Relaxed structures from a DFT study of Al(CH3CH(CH2)CH3)I adsorbed on Al-terminated Al3Ti(110)

They can include metastable forms and reference structures, such as a clean host or a free molecule. Learned potentials proposed many of the starting structures, and made any amorphous part.

A slab (Al67C4H9ITi18), relaxed in rev-vdW-DF2 with the first 48 atoms held:
99
Lattice="10.842 0 0 -2.7105 12.9145 0 0 0 27.5" pbc="T T F"
Al 1.355 2.152 6
Al 4.066 2.152 6
Al 6.776 2.152 6
Al 9.487 2.152 6
Al -1.355 6.457 6
Al 1.355 6.457 6
Al 4.066 6.457 6
Al 6.776 6.457 6
Al -1.355 10.762 6
Al 1.355 10.762 6
Al 4.066 10.762 6
Al 6.776 10.762 6
Al 0 0 7.355
Ti 2.711 0 7.355
Al 5.421 0 7.355
Ti 8.132 0 7.355
Ti 0 4.305 7.355
Al 2.71 4.305 7.355
Ti 5.421 4.305 7.355
Al 8.132 4.305 7.355
Al 0 8.61 7.355
Ti 2.711 8.61 7.355
Al 5.421 8.61 7.355
Ti 8.131 8.61 7.355
Al 1.355 2.152 8.71
Al 4.066 2.152 8.71
Al 6.776 2.152 8.71
Al 9.487 2.152 8.71
Al -1.355 6.457 8.71
Al 1.355 6.457 8.71
Al 4.066 6.457 8.71
Al 6.776 6.457 8.71
Al -1.355 10.762 8.71
Al 1.355 10.762 8.71
Al 4.066 10.762 8.71
Al 6.776 10.762 8.71
Ti 0 0 10.066
Al 2.711 0 10.066
Ti 5.421 0 10.066
Al 8.132 0 10.066
Al 0 4.305 10.066
Ti 2.71 4.305 10.066
Al 5.421 4.305 10.066
Ti 8.132 4.305 10.066
Ti 0 8.61 10.066
Al 2.711 8.61 10.066
Ti 5.421 8.61 10.066
Al 8.131 8.61 10.066
Al 4.068 2.149 11.41
Al 1.356 2.152 11.409
Al 6.775 2.153 11.407
Al 9.488 2.154 11.411
Al 1.356 6.459 11.379
Al 4.065 6.455 11.405
Al 6.774 6.463 11.398
Al 9.482 6.459 11.409
Al -1.359 10.758 11.423
Al 1.349 10.76 11.412
Al 4.063 10.763 11.408
Al 6.776 10.768 11.375
Ti 8.124 0.008 12.781
Ti 0.011 4.31 12.772
Ti 5.423 4.303 12.778
Ti 2.707 8.607 12.777
Ti 8.117 8.603 12.804
Ti -0.004 12.906 12.794
Al 0.003 8.576 12.921
Al 5.396 8.616 12.928
Al 5.414 0.001 12.97
Al 10.84 0.001 12.978
Al 2.719 4.285 12.96
Al 8.144 4.322 12.985
Al 1.392 6.45 14.023
Al 6.739 6.428 14.022
Al 6.721 10.807 13.991
Al 1.348 2.157 14.065
Al 4.066 2.152 14.067
Al 6.779 2.155 14.06
Al 9.493 2.164 14.065
Al -1.309 6.431 14.143
Al 4.063 6.456 14.054
Al 1.348 10.744 14.068
Al -1.346 10.751 14.071
Al 4.041 10.759 14.061
Al 7.966 8.587 15.483
H 5.014 8.442 16.169
I -1.016 6.973 16.871
H 6.68 10.296 16.88
H 6.325 6.471 17.041
C 6.85 9.21 17.023
C 5.49 8.499 17.171
H 4.695 6.545 17.748
C 5.662 7.07 17.689
H 4.375 10.307 17.684
H 7.427 9.12 17.962
H 3.554 8.794 18.145
C 4.536 9.289 18.072
H 6.11 7.076 18.697
H 4.95 9.379 19.09

A slab (Al67C4H9ITi18), relaxed in rev-vdW-DF2 with the first 48 atoms held:
99
Lattice="10.842 0 0 -2.7105 12.9145 0 0 0 27.5" pbc="T T F"
Al 1.355 2.152 6
Al 4.066 2.152 6
Al 6.776 2.152 6
Al 9.487 2.152 6
Al -1.355 6.457 6
Al 1.355 6.457 6
Al 4.066 6.457 6
Al 6.776 6.457 6
Al -1.355 10.762 6
Al 1.355 10.762 6
Al 4.066 10.762 6
Al 6.776 10.762 6
Al 0 0 7.355
Ti 2.711 0 7.355
Al 5.421 0 7.355
Ti 8.132 0 7.355
Ti 0 4.305 7.355
Al 2.71 4.305 7.355
Ti 5.421 4.305 7.355
Al 8.132 4.305 7.355
Al 0 8.61 7.355
Ti 2.711 8.61 7.355
Al 5.421 8.61 7.355
Ti 8.131 8.61 7.355
Al 1.355 2.152 8.71
Al 4.066 2.152 8.71
Al 6.776 2.152 8.71
Al 9.487 2.152 8.71
Al -1.355 6.457 8.71
Al 1.355 6.457 8.71
Al 4.066 6.457 8.71
Al 6.776 6.457 8.71
Al -1.355 10.762 8.71
Al 1.355 10.762 8.71
Al 4.066 10.762 8.71
Al 6.776 10.762 8.71
Ti 0 0 10.066
Al 2.711 0 10.066
Ti 5.421 0 10.066
Al 8.132 0 10.066
Al 0 4.305 10.066
Ti 2.71 4.305 10.066
Al 5.421 4.305 10.066
Ti 8.132 4.305 10.066
Ti 0 8.61 10.066
Al 2.711 8.61 10.066
Ti 5.421 8.61 10.066
Al 8.131 8.61 10.066
Al 9.483 2.149 11.422
Al 1.349 2.151 11.412
Al 4.063 2.154 11.407
Al 6.776 2.159 11.374
Al -1.354 6.457 11.409
Al 1.357 6.454 11.41
Al 4.064 6.458 11.407
Al 6.778 6.459 11.41
Al -1.354 10.764 11.38
Al 1.355 10.76 11.405
Al 4.063 10.768 11.4
Al 6.771 10.763 11.41
Ti -0.005 4.297 12.794
Ti 5.413 4.313 12.781
Ti 2.712 8.609 12.778
Ti 8.143 8.615 12.771
Ti -0.005 12.912 12.778
Ti 5.405 12.909 12.806
Al 5.395 0.007 12.927
Al 8.134 12.881 12.924
Al 2.703 4.307 12.969
Al 8.129 4.307 12.978
Al 0.008 8.591 12.96
Al 5.433 8.629 12.984
Al 6.721 2.199 13.989
Al 4.026 10.735 14.025
Al -1.32 10.755 14.023
Al 1.348 2.136 14.068
Al 9.495 2.141 14.068
Al 4.04 2.151 14.059
Al 1.355 6.457 14.067
Al 4.068 6.461 14.06
Al 6.781 6.47 14.065
Al 9.479 6.462 14.065
Al 6.822 10.735 14.145
Al 1.351 10.762 14.056
Al 5.244 12.895 15.484
H 2.289 12.907 16.166
H 6.77 1.764 16.872
I 7.057 11.233 16.88
C 6.873 0.669 17.02
H 3.483 10.885 17.091
C 5.472 0.044 17.17
H 4.46 1.924 17.635
C 2.845 11.532 17.717
H 1.849 11.065 17.772
H 7.442 0.55 17.96
C 4.562 0.908 18.048
H 3.553 0.472 18.13
H 3.278 11.533 18.732
H 4.978 0.999 19.065

A slab (Al67C4H9ITi18), relaxed in rev-vdW-DF2 with the first 48 atoms held:
99
Lattice="10.842 0 0 -2.7105 12.9145 0 0 0 27.5" pbc="T T F"
Al 1.355 2.152 6
Al 4.066 2.152 6
Al 6.776 2.152 6
Al 9.487 2.152 6
Al -1.355 6.457 6
Al 1.355 6.457 6
Al 4.066 6.457 6
Al 6.776 6.457 6
Al -1.355 10.762 6
Al 1.355 10.762 6
Al 4.066 10.762 6
Al 6.776 10.762 6
Al 0 0 7.355
Ti 2.711 0 7.355
Al 5.421 0 7.355
Ti 8.132 0 7.355
Ti 0 4.305 7.355
Al 2.71 4.305 7.355
Ti 5.421 4.305 7.355
Al 8.132 4.305 7.355
Al 0 8.61 7.355
Ti 2.711 8.61 7.355
Al 5.421 8.61 7.355
Ti 8.131 8.61 7.355
Al 1.355 2.152 8.71
Al 4.066 2.152 8.71
Al 6.776 2.152 8.71
Al 9.487 2.152 8.71
Al -1.355 6.457 8.71
Al 1.355 6.457 8.71
Al 4.066 6.457 8.71
Al 6.776 6.457 8.71
Al -1.355 10.762 8.71
Al 1.355 10.762 8.71
Al 4.066 10.762 8.71
Al 6.776 10.762 8.71
Ti 0 0 10.066
Al 2.711 0 10.066
Ti 5.421 0 10.066
Al 8.132 0 10.066
Al 0 4.305 10.066
Ti 2.71 4.305 10.066
Al 5.421 4.305 10.066
Ti 8.132 4.305 10.066
Ti 0 8.61 10.066
Al 2.711 8.61 10.066
Ti 5.421 8.61 10.066
Al 8.131 8.61 10.066
Al 1.355 2.152 11.409
Al 4.068 2.152 11.413
Al 6.774 2.158 11.38
Al 9.487 2.159 11.393
Al 1.354 6.459 11.404
Al 4.068 6.462 11.394
Al 6.774 6.458 11.411
Al 9.485 6.458 11.41
Al -1.355 10.759 11.41
Al 1.349 10.759 11.407
Al 4.066 10.763 11.409
Al 6.776 10.765 11.408
Ti 0.006 4.307 12.774
Ti 5.415 4.302 12.784
Ti 2.705 8.614 12.784
Ti 8.13 8.604 12.791
Ti -0.006 12.906 12.779
Ti 5.42 12.912 12.751
Al 2.692 4.306 12.921
Al 8.148 4.272 12.894
Al -0.004 8.611 12.967
Al 5.42 8.616 12.972
Al 2.713 12.904 12.974
Al 8.122 12.91 12.987
Al 4.011 2.099 14.046
Al 4.019 6.515 14.024
Al 6.774 2.121 14.071
Al 1.35 2.163 14.059
Al 9.52 2.172 14.111
Al -1.35 6.433 14.066
Al 1.336 6.45 14.054
Al 6.808 6.484 14.051
Al -1.36 10.76 14.066
Al 1.353 10.761 14.064
Al 4.07 10.767 14.065
Al 6.764 10.766 14.064
Al 5.321 4.314 15.37
H 2.464 4.351 16.284
I 8.072 2.275 16.57
H 3.804 6.282 17.161
C 5.054 4.518 17.324
C 2.523 4.571 17.365
H 1.624 5.147 17.633
H 5.968 5.007 17.71
C 3.805 5.325 17.724
H 5.022 3.52 17.799
H 2.48 3.608 17.901
C 3.827 5.672 19.216
H 4.727 6.248 19.478
H 2.945 6.267 19.501
H 3.827 4.752 19.823

A slab (Al67C4H9ITi18), relaxed in rev-vdW-DF2 with the first 48 atoms held:
99
Lattice="10.842 0 0 -2.7105 12.9145 0 0 0 27.5" pbc="T T F"
Al 1.355 2.152 6
Al 4.066 2.152 6
Al 6.776 2.152 6
Al 9.487 2.152 6
Al -1.355 6.457 6
Al 1.355 6.457 6
Al 4.066 6.457 6
Al 6.776 6.457 6
Al -1.355 10.762 6
Al 1.355 10.762 6
Al 4.066 10.762 6
Al 6.776 10.762 6
Al 0 0 7.355
Ti 2.711 0 7.355
Al 5.421 0 7.355
Ti 8.132 0 7.355
Ti 0 4.305 7.355
Al 2.71 4.305 7.355
Ti 5.421 4.305 7.355
Al 8.132 4.305 7.355
Al 0 8.61 7.355
Ti 2.711 8.61 7.355
Al 5.421 8.61 7.355
Ti 8.131 8.61 7.355
Al 1.355 2.152 8.71
Al 4.066 2.152 8.71
Al 6.776 2.152 8.71
Al 9.487 2.152 8.71
Al -1.355 6.457 8.71
Al 1.355 6.457 8.71
Al 4.066 6.457 8.71
Al 6.776 6.457 8.71
Al -1.355 10.762 8.71
Al 1.355 10.762 8.71
Al 4.066 10.762 8.71
Al 6.776 10.762 8.71
Ti 0 0 10.066
Al 2.711 0 10.066
Ti 5.421 0 10.066
Al 8.132 0 10.066
Al 0 4.305 10.066
Ti 2.71 4.305 10.066
Al 5.421 4.305 10.066
Ti 8.132 4.305 10.066
Ti 0 8.61 10.066
Al 2.711 8.61 10.066
Ti 5.421 8.61 10.066
Al 8.131 8.61 10.066
Al 1.35 2.153 11.41
Al 4.066 2.154 11.38
Al 6.776 2.151 11.41
Al 9.485 2.158 11.402
Al -1.355 6.464 11.37
Al 1.352 6.455 11.415
Al 4.059 6.456 11.412
Al 6.773 6.457 11.407
Al -1.354 10.763 11.411
Al 1.357 10.762 11.41
Al 4.067 10.759 11.409
Al 6.775 10.764 11.407
Ti 2.721 0.004 12.773
Ti -0.017 4.302 12.803
Ti 5.417 4.303 12.782
Ti 2.706 8.601 12.792
Ti 8.122 8.618 12.776
Ti 5.422 12.912 12.779
Al 2.712 4.27 12.928
Al 8.106 4.311 12.929
Al 0.012 0.019 12.982
Al -0.004 8.611 12.972
Al 5.412 8.612 12.967
Al 2.718 12.896 12.961
Al 4.099 2.142 14.022
Al 9.44 2.113 14.031
Al 9.432 6.507 13.985
Al 1.399 2.125 14.146
Al 6.771 2.154 14.066
Al 1.363 6.441 14.055
Al 4.057 6.444 14.067
Al 6.75 6.458 14.059
Al -1.352 10.772 14.066
Al 1.346 10.766 14.066
Al 4.063 10.759 14.066
Al 6.779 10.763 14.059
Al -0.233 4.252 15.472
H -1.19 7.027 16.37
H 8.442 4.786 16.684
I 1.572 2.611 16.889
C 9.497 4.947 16.98
H 1.068 6.341 17.185
C -1.119 6.431 17.314
H 7.638 6.858 17.795
H 9.664 4.334 17.883
C 0.279 6.673 17.883
H 0.45 7.74 18.094
C 8.637 6.979 18.243
H 8.79 8.049 18.454
H 0.417 6.11 18.82
H 8.643 6.436 19.201

A slab (Al67C4H9ITi18), relaxed in rev-vdW-DF2 with the first 48 atoms held:
99
Lattice="10.842 0 0 -2.7105 12.9145 0 0 0 27.5" pbc="T T F"
Al 1.355 2.152 6
Al 4.066 2.152 6
Al 6.776 2.152 6
Al 9.487 2.152 6
Al -1.355 6.457 6
Al 1.355 6.457 6
Al 4.066 6.457 6
Al 6.776 6.457 6
Al -1.355 10.762 6
Al 1.355 10.762 6
Al 4.066 10.762 6
Al 6.776 10.762 6
Al 0 0 7.355
Ti 2.711 0 7.355
Al 5.421 0 7.355
Ti 8.132 0 7.355
Ti 0 4.305 7.355
Al 2.71 4.305 7.355
Ti 5.421 4.305 7.355
Al 8.132 4.305 7.355
Al 0 8.61 7.355
Ti 2.711 8.61 7.355
Al 5.421 8.61 7.355
Ti 8.131 8.61 7.355
Al 1.355 2.152 8.71
Al 4.066 2.152 8.71
Al 6.776 2.152 8.71
Al 9.487 2.152 8.71
Al -1.355 6.457 8.71
Al 1.355 6.457 8.71
Al 4.066 6.457 8.71
Al 6.776 6.457 8.71
Al -1.355 10.762 8.71
Al 1.355 10.762 8.71
Al 4.066 10.762 8.71
Al 6.776 10.762 8.71
Ti 0 0 10.066
Al 2.711 0 10.066
Ti 5.421 0 10.066
Al 8.132 0 10.066
Al 0 4.305 10.066
Ti 2.71 4.305 10.066
Al 5.421 4.305 10.066
Ti 8.132 4.305 10.066
Ti 0 8.61 10.066
Al 2.711 8.61 10.066
Ti 5.421 8.61 10.066
Al 8.131 8.61 10.066
Al 1.358 2.155 11.407
Al 4.067 2.152 11.408
Al 6.777 2.152 11.41
Al 9.486 2.152 11.41
Al 1.356 6.451 11.374
Al 4.062 6.461 11.411
Al 6.77 6.459 11.41
Al 9.484 6.457 11.409
Al -1.356 10.763 11.409
Al 1.353 10.756 11.4
Al 4.061 10.762 11.412
Al 6.776 10.761 11.38
Ti 2.713 0.004 12.78
Ti -0.009 4.3 12.775
Ti 5.415 4.311 12.793
Ti 2.694 8.613 12.804
Ti 8.128 8.613 12.781
Ti 5.433 12.91 12.771
Al -0.025 8.601 12.929
Al 5.423 8.648 12.928
Al 0.009 0.019 12.96
Al 2.708 4.309 12.967
Al 8.122 4.299 12.972
Al 2.723 12.897 12.982
Al 1.298 6.407 13.989
Al 1.311 10.8 14.029
Al 6.81 10.775 14.023
Al 6.777 2.142 14.066
Al 9.48 2.148 14.065
Al 1.355 2.157 14.064
Al 4.067 2.154 14.063
Al 4.074 6.477 14.053
Al 6.768 6.47 14.066
Al 9.461 6.456 14.062
Al -1.36 10.758 14.064
Al 4.111 10.795 14.148
Al 2.479 8.663 15.474
H 1.545 5.883 16.407
H 0.317 8.112 16.694
I 4.285 10.305 16.89
C 1.376 7.97 16.988
H 3.809 6.603 17.178
C 1.624 6.493 17.34
H -0.449 6.054 17.863
C 3.033 6.276 17.893
H 1.537 8.596 17.884
H 3.218 5.215 18.121
C 0.559 5.95 18.295
H 0.725 4.884 18.52
H 3.178 6.858 18.818
H 0.576 6.507 19.245
